Relaxed structures from a DFT study of Si2H6 adsorbed on fluorinated monoclinic ZrO2(-111), with 18.0 F per nm²

They can include metastable forms and reference structures, such as a clean host or a free molecule. Learned potentials proposed many of the starting structures, and made any amorphous part.

A slab (F48H6O48Si2Zr36), relaxed in r2SCAN+rVV10 with the first 48 atoms held:
140
Lattice="11.9703 0 0 -4.9808 11.1149 0 0 0 32" pbc="T T F"
F 9.416 1.998 5.005
F 3.769 5.708 5.004
F -1.879 9.416 5
F 6.556 1.361 5.582
F 0.907 5.067 5.582
F 7.224 8.771 5.582
F 2.499 2.95 5.812
F 8.819 6.657 5.812
F 3.168 10.36 5.813
F -0.054 2.424 5.918
F 6.268 6.127 5.92
F 0.618 9.832 5.919
F 1.662 0.015 6.116
F 7.983 3.722 6.116
F 2.332 7.427 6.116
F 10.669 0.321 6.457
F 5.018 4.027 6.457
F -0.633 7.733 6.457
Zr 9.733 2.516 6.792
Zr 4.082 6.221 6.792
Zr -1.568 9.925 6.79
O 4.276 0.652 6.855
O -1.375 4.358 6.854
O 4.945 8.062 6.856
Zr 6.382 0.217 7.083
Zr 0.731 3.923 7.081
Zr 7.05 7.628 7.082
Zr 3.832 2.529 7.253
Zr -1.818 6.235 7.253
Zr 4.502 9.94 7.253
F 8.421 0.907 7.529
F 2.77 4.612 7.528
F -2.88 8.319 7.529
Zr 0.495 0.382 7.725
Zr 6.815 4.087 7.724
Zr 1.165 7.793 7.724
F 1.828 2.098 7.913
F 8.149 5.802 7.914
F 2.499 9.507 7.915
O 5.924 2.207 7.965
O 0.273 5.912 7.965
O 6.593 9.617 7.966
O -0.662 2.122 8.224
O 5.658 5.827 8.225
O 0.008 9.533 8.225
O 8.57 3.279 8.473
O 2.92 6.984 8.473
O -2.73 10.69 8.473
O 3.853 2.961 9.197
O -1.798 6.674 9.195
O 4.521 10.376 9.208
O 6.664 0.243 9.526
O 1.005 3.945 9.507
O 7.321 7.657 9.515
O 0.222 0.289 9.842
O 6.545 3.99 9.84
O 0.894 7.701 9.839
Zr 5.559 2.019 10.129
Zr -0.094 5.724 10.123
Zr 6.221 9.434 10.14
O 4.252 0.463 10.31
Zr -0.283 2.363 10.335
O -1.402 4.167 10.297
Zr 6.035 6.069 10.333
O 4.92 7.872 10.32
Zr 0.389 9.775 10.339
Zr 8.609 3.543 10.54
Zr 2.954 7.24 10.541
Zr -2.693 10.951 10.543
O 9.723 1.737 10.569
O 4.069 5.439 10.555
O -1.576 9.149 10.566
Zr 2.771 3.882 10.744
Zr -2.879 7.59 10.744
Zr 8.431 0.173 10.773
O 1.781 1.908 11.031
O 8.094 5.617 11.026
O 2.455 9.312 11.039
O 7.327 1.956 11.386
O 1.664 5.659 11.361
O -3.976 9.372 11.37
O 4.479 2.939 11.677
O -1.175 6.633 11.677
O 5.139 10.335 11.718
O -0.241 2.652 12.398
O 6.057 6.312 12.403
O 0.426 10.042 12.404
O 8.988 3.809 12.649
O 2.66 0.086 12.662
O 3.315 7.451 12.654
F 0.173 0.123 12.949
O 2.404 3.701 12.896
O -3.246 7.395 12.891
O 3.067 11.091 12.936
F 6.503 3.803 12.974
F 0.839 7.512 12.965
Zr 1.511 1.829 13.139
Zr 7.828 5.531 13.139
Zr 2.181 9.217 13.139
F 5.543 1.295 13.356
F -0.098 4.994 13.359
F 6.249 8.665 13.353
Zr 4.489 3.371 13.628
Zr -1.161 7.065 13.624
Zr 5.188 10.777 13.681
Zr 7.601 1.98 13.761
Zr 1.951 5.69 13.782
Zr -3.681 9.386 13.787
O 9.704 1.558 13.936
O 4.051 5.25 14.029
O -1.569 8.953 13.981
Zr -1.413 3.398 14.088
Zr 4.91 7.088 14.096
Zr -0.735 10.803 14.105
F 3.29 1.883 14.43
F -2.354 5.575 14.434
F 3.998 9.214 14.366
F 0.328 2.156 14.75
F 6.669 5.899 14.758
F 1.032 9.602 14.762
F 8.402 3.442 14.964
F 2.734 7.168 14.975
F 6.654 10.3 15.024
F -2.842 10.845 14.988
F 5.802 2.983 15.079
F 0.177 6.658 15.069
F 7.354 0.882 15.291
F 1.769 4.53 15.277
F 8.181 8.2 15.275
F 4.583 0.212 15.889
F -1.097 3.871 15.89
F 5.234 7.62 15.888
H 4.538 11.038 15.887
H 2.474 8.615 17.237
Si 4.474 11.05 17.385
H 9.411 1.377 17.731
H 5.747 10.449 17.844
H 1.363 10.688 17.861
Si 2.574 9.857 18.041
H 2.738 9.502 19.473

A slab (F48H6O48Si2Zr36), relaxed in r2SCAN+rVV10 with the first 48 atoms held:
140
Lattice="11.9703 0 0 -4.9808 11.1149 0 0 0 32" pbc="T T F"
F 9.416 1.998 5.005
F 3.769 5.708 5.004
F -1.879 9.416 5
F 6.556 1.361 5.582
F 0.907 5.067 5.582
F 7.224 8.771 5.582
F 2.499 2.95 5.812
F 8.819 6.657 5.812
F 3.168 10.36 5.813
F -0.054 2.424 5.918
F 6.268 6.127 5.92
F 0.618 9.832 5.919
F 1.662 0.015 6.116
F 7.983 3.722 6.116
F 2.332 7.427 6.116
F 10.669 0.321 6.457
F 5.018 4.027 6.457
F -0.633 7.733 6.457
Zr 9.733 2.516 6.792
Zr 4.082 6.221 6.792
Zr -1.568 9.925 6.79
O 4.276 0.652 6.855
O -1.375 4.358 6.854
O 4.945 8.062 6.856
Zr 6.382 0.217 7.083
Zr 0.731 3.923 7.081
Zr 7.05 7.628 7.082
Zr 3.832 2.529 7.253
Zr -1.818 6.235 7.253
Zr 4.502 9.94 7.253
F 8.421 0.907 7.529
F 2.77 4.612 7.528
F -2.88 8.319 7.529
Zr 0.495 0.382 7.725
Zr 6.815 4.087 7.724
Zr 1.165 7.793 7.724
F 1.828 2.098 7.913
F 8.149 5.802 7.914
F 2.499 9.507 7.915
O 5.924 2.207 7.965
O 0.273 5.912 7.965
O 6.593 9.617 7.966
O -0.662 2.122 8.224
O 5.658 5.827 8.225
O 0.008 9.533 8.225
O 8.57 3.279 8.473
O 2.92 6.984 8.473
O -2.73 10.69 8.473
O 3.852 2.962 9.197
O -1.798 6.674 9.195
O 4.521 10.375 9.208
O 6.663 0.243 9.525
O 1.005 3.944 9.507
O 7.321 7.657 9.514
O 0.222 0.289 9.841
O 6.545 3.99 9.84
O 0.894 7.701 9.839
Zr 5.558 2.02 10.129
Zr -0.093 5.724 10.122
Zr 6.222 9.434 10.139
O 4.252 0.463 10.311
Zr -0.284 2.363 10.334
O -1.401 4.167 10.296
Zr 6.035 6.069 10.334
O 4.92 7.872 10.321
Zr 0.389 9.774 10.34
Zr 8.609 3.543 10.54
Zr 2.954 7.241 10.542
Zr -2.692 10.951 10.543
O 9.722 1.737 10.568
O 4.069 5.439 10.556
O -1.576 9.148 10.567
Zr 2.77 3.883 10.744
Zr -2.879 7.588 10.744
Zr 8.429 0.174 10.771
O 1.781 1.908 11.031
O 8.094 5.617 11.025
O 2.455 9.312 11.04
O 7.325 1.956 11.385
O 1.664 5.66 11.36
O -3.976 9.371 11.37
O 4.478 2.94 11.677
O -1.175 6.632 11.676
O 5.14 10.338 11.716
O -0.243 2.649 12.398
O 6.058 6.313 12.404
O 0.427 10.042 12.404
O 8.993 3.812 12.645
O 2.658 0.084 12.663
O 3.315 7.453 12.656
O 2.403 3.701 12.898
O -3.246 7.394 12.891
O 3.068 11.091 12.932
F 0.172 0.122 12.951
F 6.503 3.803 12.972
F 0.84 7.511 12.963
Zr 1.512 1.828 13.139
Zr 7.829 5.529 13.141
Zr 2.18 9.218 13.142
F 5.538 1.294 13.352
F -0.096 4.992 13.358
F 6.248 8.669 13.351
Zr 4.488 3.371 13.627
Zr -1.159 7.065 13.622
Zr 5.183 10.777 13.676
Zr 7.595 1.976 13.767
Zr 1.952 5.691 13.789
Zr -3.679 9.385 13.78
O 9.7 1.558 13.946
O 4.051 5.25 14.03
O -1.57 8.951 13.978
Zr -1.415 3.398 14.083
Zr 4.912 7.089 14.097
Zr -0.734 10.801 14.109
F 3.289 1.881 14.431
F -2.351 5.575 14.434
F 3.997 9.22 14.371
F 0.327 2.154 14.75
F 6.67 5.895 14.759
F 1.024 9.592 14.76
F 8.393 3.45 14.956
F 2.738 7.17 14.98
F 6.649 10.303 15.025
F -2.842 10.841 14.989
F 5.804 2.976 15.076
F 0.182 6.654 15.066
F 7.345 0.867 15.283
F 1.771 4.528 15.281
F 8.177 8.204 15.273
F 4.584 0.207 15.893
F -1.1 3.865 15.888
F 5.246 7.624 15.884
H 4.539 10.988 15.943
Si 9.635 0.315 17.372
H 0.785 0.77 17.361
H 9.292 1.757 17.359
H 7.177 9.59 17.904
H 3.611 10.658 18.086
Si 6.833 11.017 18.108
H -0.088 0.234 19.553

A slab (F48H6O48Si2Zr36), relaxed in r2SCAN+rVV10 with the first 48 atoms held:
140
Lattice="11.9703 0 0 -4.9808 11.1149 0 0 0 32" pbc="T T F"
F 9.416 1.998 5.005
F 3.769 5.708 5.004
F -1.879 9.416 5
F 6.556 1.361 5.582
F 0.907 5.067 5.582
F 7.224 8.771 5.582
F 2.499 2.95 5.812
F 8.819 6.657 5.812
F 3.168 10.36 5.813
F -0.054 2.424 5.918
F 6.268 6.127 5.92
F 0.618 9.832 5.919
F 1.662 0.015 6.116
F 7.983 3.722 6.116
F 2.332 7.427 6.116
F 10.669 0.321 6.457
F 5.018 4.027 6.457
F -0.633 7.733 6.457
Zr 9.733 2.516 6.792
Zr 4.082 6.221 6.792
Zr -1.568 9.925 6.79
O 4.276 0.652 6.855
O -1.375 4.358 6.854
O 4.945 8.062 6.856
Zr 6.382 0.217 7.083
Zr 0.731 3.923 7.081
Zr 7.05 7.628 7.082
Zr 3.832 2.529 7.253
Zr -1.818 6.235 7.253
Zr 4.502 9.94 7.253
F 8.421 0.907 7.529
F 2.77 4.612 7.528
F -2.88 8.319 7.529
Zr 0.495 0.382 7.725
Zr 6.815 4.087 7.724
Zr 1.165 7.793 7.724
F 1.828 2.098 7.913
F 8.149 5.802 7.914
F 2.499 9.507 7.915
O 5.924 2.207 7.965
O 0.273 5.912 7.965
O 6.593 9.617 7.966
O -0.662 2.122 8.224
O 5.658 5.827 8.225
O 0.008 9.533 8.225
O 8.57 3.279 8.473
O 2.92 6.984 8.473
O -2.73 10.69 8.473
O 3.853 2.961 9.197
O -1.798 6.674 9.195
O 4.521 10.375 9.208
O 6.663 0.242 9.527
O 1.004 3.945 9.508
O 7.322 7.657 9.515
O 0.222 0.289 9.842
O 6.545 3.99 9.84
O 0.894 7.7 9.839
Zr 5.559 2.019 10.129
Zr -0.094 5.724 10.123
Zr 6.222 9.434 10.14
O 4.252 0.462 10.31
Zr -0.284 2.363 10.335
O -1.402 4.167 10.298
Zr 6.035 6.068 10.333
O 4.92 7.872 10.32
Zr 0.389 9.775 10.339
Zr 8.609 3.543 10.54
Zr 2.955 7.24 10.542
Zr -2.693 10.951 10.544
O 9.723 1.737 10.569
O 4.069 5.439 10.555
O -1.576 9.148 10.566
Zr 2.771 3.882 10.745
Zr -2.878 7.59 10.745
Zr 8.43 0.172 10.774
O 1.781 1.909 11.031
O 8.095 5.617 11.026
O 2.455 9.311 11.041
O 7.326 1.956 11.386
O 1.664 5.659 11.362
O -3.976 9.371 11.37
O 4.479 2.939 11.678
O -1.175 6.633 11.677
O 5.14 10.336 11.718
O -0.241 2.652 12.398
O 6.056 6.311 12.403
O 0.426 10.042 12.404
O 8.987 3.808 12.65
O 2.661 0.086 12.662
O 3.315 7.45 12.655
F 0.174 0.123 12.948
O 2.404 3.701 12.898
O -3.247 7.395 12.891
O 3.067 11.091 12.936
F 6.503 3.803 12.974
F 0.839 7.511 12.967
Zr 1.511 1.829 13.14
Zr 7.828 5.531 13.139
Zr 2.181 9.216 13.142
F 5.543 1.294 13.357
F -0.098 4.994 13.361
F 6.249 8.665 13.353
Zr 4.49 3.371 13.629
Zr -1.162 7.065 13.625
Zr 5.188 10.776 13.68
Zr 7.6 1.979 13.763
Zr 1.951 5.689 13.784
Zr -3.681 9.386 13.786
O 9.703 1.557 13.937
O 4.05 5.25 14.031
O -1.57 8.953 13.979
Zr -1.414 3.397 14.09
Zr 4.91 7.088 14.097
Zr -0.736 10.803 14.105
F 3.29 1.883 14.43
F -2.355 5.575 14.434
F 3.998 9.214 14.367
F 0.327 2.155 14.751
F 6.67 5.9 14.759
F 1.029 9.602 14.763
F 8.403 3.442 14.966
F 2.732 7.17 14.975
F 6.654 10.301 15.023
F -2.842 10.845 14.987
F 5.806 2.981 15.078
F 0.173 6.66 15.072
F 7.355 0.879 15.293
F 1.767 4.531 15.279
F 8.182 8.2 15.274
F 4.585 0.217 15.888
F -1.097 3.87 15.891
F 5.23 7.616 15.89
H 4.547 11.025 15.895
H 2.453 8.66 17.269
Si 4.467 11.082 17.391
H 9.398 1.416 17.701
H 5.738 10.499 17.879
H 1.357 10.747 17.869
Si 2.561 9.909 18.062
H 2.717 9.564 19.497

A slab (F48H6O48Si2Zr36), relaxed in r2SCAN+rVV10 with the first 48 atoms held:
140
Lattice="11.9703 0 0 -4.9808 11.1149 0 0 0 32" pbc="T T F"
F 9.416 1.998 5.005
F 3.769 5.708 5.004
F -1.879 9.416 5
F 6.556 1.361 5.582
F 0.907 5.067 5.582
F 7.224 8.771 5.582
F 2.499 2.95 5.812
F 8.819 6.657 5.812
F 3.168 10.36 5.813
F -0.054 2.424 5.918
F 6.268 6.127 5.92
F 0.618 9.832 5.919
F 1.662 0.015 6.116
F 7.983 3.722 6.116
F 2.332 7.427 6.116
F 10.669 0.321 6.457
F 5.018 4.027 6.457
F -0.633 7.733 6.457
Zr 9.733 2.516 6.792
Zr 4.082 6.221 6.792
Zr -1.568 9.925 6.79
O 4.276 0.652 6.855
O -1.375 4.358 6.854
O 4.945 8.062 6.856
Zr 6.382 0.217 7.083
Zr 0.731 3.923 7.081
Zr 7.05 7.628 7.082
Zr 3.832 2.529 7.253
Zr -1.818 6.235 7.253
Zr 4.502 9.94 7.253
F 8.421 0.907 7.529
F 2.77 4.612 7.528
F -2.88 8.319 7.529
Zr 0.495 0.382 7.725
Zr 6.815 4.087 7.724
Zr 1.165 7.793 7.724
F 1.828 2.098 7.913
F 8.149 5.802 7.914
F 2.499 9.507 7.915
O 5.924 2.207 7.965
O 0.273 5.912 7.965
O 6.593 9.617 7.966
O -0.662 2.122 8.224
O 5.658 5.827 8.225
O 0.008 9.533 8.225
O 8.57 3.279 8.473
O 2.92 6.984 8.473
O -2.73 10.69 8.473
O 3.853 2.962 9.197
O -1.799 6.674 9.195
O 4.521 10.375 9.209
O 6.663 0.242 9.526
O 1.004 3.943 9.507
O 7.321 7.657 9.515
O 0.223 0.289 9.842
O 6.545 3.99 9.84
O 0.894 7.701 9.839
Zr 5.559 2.019 10.128
Zr -0.094 5.723 10.122
Zr 6.221 9.434 10.14
O 4.252 0.463 10.311
Zr -0.284 2.363 10.334
O -1.401 4.166 10.298
Zr 6.035 6.069 10.332
O 4.92 7.872 10.322
Zr 0.389 9.775 10.339
Zr 8.609 3.542 10.541
Zr 2.954 7.24 10.541
Zr -2.693 10.951 10.543
O 9.722 1.736 10.568
O 4.07 5.439 10.555
O -1.577 9.148 10.566
Zr 2.77 3.883 10.744
Zr -2.879 7.59 10.744
Zr 8.43 0.174 10.773
O 1.781 1.908 11.031
O 8.094 5.616 11.026
O 2.456 9.311 11.039
O 7.326 1.956 11.384
O 1.664 5.659 11.358
O -3.977 9.373 11.37
O 4.479 2.939 11.677
O -1.176 6.633 11.676
O 5.142 10.34 11.72
O -0.245 2.644 12.398
O 6.058 6.315 12.403
O 0.425 10.042 12.403
O 8.992 3.808 12.65
O 2.658 0.083 12.664
O 3.313 7.448 12.655
O 2.403 3.701 12.898
O -3.246 7.396 12.889
O 3.068 11.092 12.934
F 0.173 0.12 12.961
F 6.504 3.804 12.971
F 0.84 7.511 12.962
Zr 1.512 1.828 13.138
Zr 7.831 5.529 13.139
Zr 2.178 9.217 13.139
F 5.541 1.293 13.353
F -0.096 4.991 13.356
F 6.25 8.67 13.353
Zr 4.49 3.369 13.626
Zr -1.159 7.064 13.622
Zr 5.182 10.774 13.682
Zr 7.597 1.977 13.771
Zr 1.951 5.689 13.789
Zr -3.679 9.386 13.784
O 9.704 1.552 13.959
O 4.053 5.247 14.029
O -1.57 8.951 13.98
Zr -1.413 3.395 14.089
Zr 4.912 7.085 14.089
Zr -0.734 10.801 14.109
F 3.292 1.88 14.43
F -2.356 5.579 14.432
F 3.996 9.209 14.361
F 0.337 2.167 14.751
F 6.67 5.894 14.757
F 1.026 9.593 14.759
F 8.406 3.444 14.967
F 2.741 7.165 14.981
F 6.643 10.301 15.036
F -2.845 10.841 14.992
F 5.811 2.977 15.074
F 0.185 6.654 15.064
F 7.352 0.87 15.286
F 1.777 4.529 15.283
F 8.178 8.2 15.273
F 4.586 0.207 15.892
F -1.083 3.9 15.88
F 5.25 7.628 15.878
H 4.441 10.884 15.98
H 10.906 1.291 17.038
Si 9.926 0.215 17.323
H 7.069 9.005 17.75
H 8.739 0.789 17.999
Si 5.887 9.525 18.471
H 4.872 8.464 18.664
H 6.303 10.046 19.799

A slab (F48H6O48Si2Zr36), relaxed in r2SCAN+rVV10 with the first 48 atoms held:
140
Lattice="11.9703 0 0 -4.9808 11.1149 0 0 0 32" pbc="T T F"
F 9.416 1.998 5.005
F 3.769 5.708 5.004
F -1.879 9.416 5
F 6.556 1.361 5.582
F 0.907 5.067 5.582
F 7.224 8.771 5.582
F 2.499 2.95 5.812
F 8.819 6.657 5.812
F 3.168 10.36 5.813
F -0.054 2.424 5.918
F 6.268 6.127 5.92
F 0.618 9.832 5.919
F 1.662 0.015 6.116
F 7.983 3.722 6.116
F 2.332 7.427 6.116
F 10.669 0.321 6.457
F 5.018 4.027 6.457
F -0.633 7.733 6.457
Zr 9.733 2.516 6.792
Zr 4.082 6.221 6.792
Zr -1.568 9.925 6.79
O 4.276 0.652 6.855
O -1.375 4.358 6.854
O 4.945 8.062 6.856
Zr 6.382 0.217 7.083
Zr 0.731 3.923 7.081
Zr 7.05 7.628 7.082
Zr 3.832 2.529 7.253
Zr -1.818 6.235 7.253
Zr 4.502 9.94 7.253
F 8.421 0.907 7.529
F 2.77 4.612 7.528
F -2.88 8.319 7.529
Zr 0.495 0.382 7.725
Zr 6.815 4.087 7.724
Zr 1.165 7.793 7.724
F 1.828 2.098 7.913
F 8.149 5.802 7.914
F 2.499 9.507 7.915
O 5.924 2.207 7.965
O 0.273 5.912 7.965
O 6.593 9.617 7.966
O -0.662 2.122 8.224
O 5.658 5.827 8.225
O 0.008 9.533 8.225
O 8.57 3.279 8.473
O 2.92 6.984 8.473
O -2.73 10.69 8.473
O 3.847 2.957 9.205
O -1.801 6.679 9.198
O 4.524 10.363 9.21
O 1.015 3.957 9.531
O 7.324 7.635 9.535
O 6.638 0.23 9.556
O 0.223 0.285 9.842
O 6.545 3.984 9.838
O 0.896 7.704 9.839
Zr 5.545 2.001 10.136
Zr -0.103 5.737 10.136
Zr 6.211 9.427 10.124
O 4.226 0.452 10.326
Zr -0.308 2.37 10.327
O -1.403 4.174 10.277
Zr 6.042 6.049 10.335
O 4.92 7.842 10.324
Zr 0.403 9.779 10.341
O 9.728 1.748 10.452
Zr 8.627 3.521 10.499
Zr 2.958 7.261 10.54
Zr -2.706 10.932 10.53
O 4.067 5.432 10.573
O -1.571 9.138 10.586
Zr 2.795 3.867 10.752
Zr -2.872 7.571 10.774
Zr 8.466 0.154 10.886
O 1.761 1.916 11.043
O 8.112 5.575 11.061
O 2.419 9.286 11.132
O 7.283 1.955 11.392
O 1.665 5.674 11.393
O -3.973 9.362 11.378
O 4.485 2.887 11.723
O -1.206 6.581 11.691
O 5.102 10.233 11.693
O -0.295 2.669 12.444
O 6.074 6.249 12.413
O 0.41 10.137 12.44
O 9.012 3.662 12.634
O 2.624 0.077 12.665
O 3.332 7.409 12.685
F 0.154 0.165 12.888
O 2.413 3.716 12.934
O -3.285 7.374 12.938
F 0.725 7.525 12.998
Zr 1.467 1.864 13.108
F 6.474 3.77 13.177
Zr 7.834 5.45 13.153
O 2.965 10.984 13.25
Zr 2.147 9.143 13.28
F 6.296 8.674 13.356
Zr 7.851 1.951 13.471
F -0.077 5.084 13.534
Zr 5.122 10.838 13.605
F 5.651 1.392 13.66
Zr 4.46 3.415 13.716
Zr 2.01 5.763 13.655
Zr -1.251 7.084 13.679
Zr -3.692 9.44 13.777
O -1.591 9.026 13.879
O 4.036 5.335 14.029
Zr -0.744 10.847 13.968
Zr 4.99 7.123 14.062
Zr -1.407 3.394 14.22
O 9.761 1.547 14.406
F 3.279 1.81 14.366
F -2.38 5.499 14.417
F 4.099 9.176 14.44
F 0.439 2.323 14.806
F 6.755 6.038 14.773
F 2.321 7.479 14.844
F 8.3 3.52 14.893
F 0.901 9.816 14.863
F 6.649 10.404 14.994
F -2.768 10.844 15.053
F 1.776 4.819 15.302
F -0.281 6.946 15.337
F 8.229 8.299 15.312
F 5.177 3.184 15.506
F 7.374 1.121 15.641
F -1.162 3.877 16.036
F 4.948 7.304 15.95
F 4.519 0.412 16.133
H 4.233 10.894 16.657
H 2.77 2.09 16.892
Si 8.286 0.881 16.989
H 8.971 2.14 17.314
Si 3.785 1.169 17.417
H 7.311 0.464 18.014
H 4.882 1.842 18.128
H 3.207 0.061 18.197
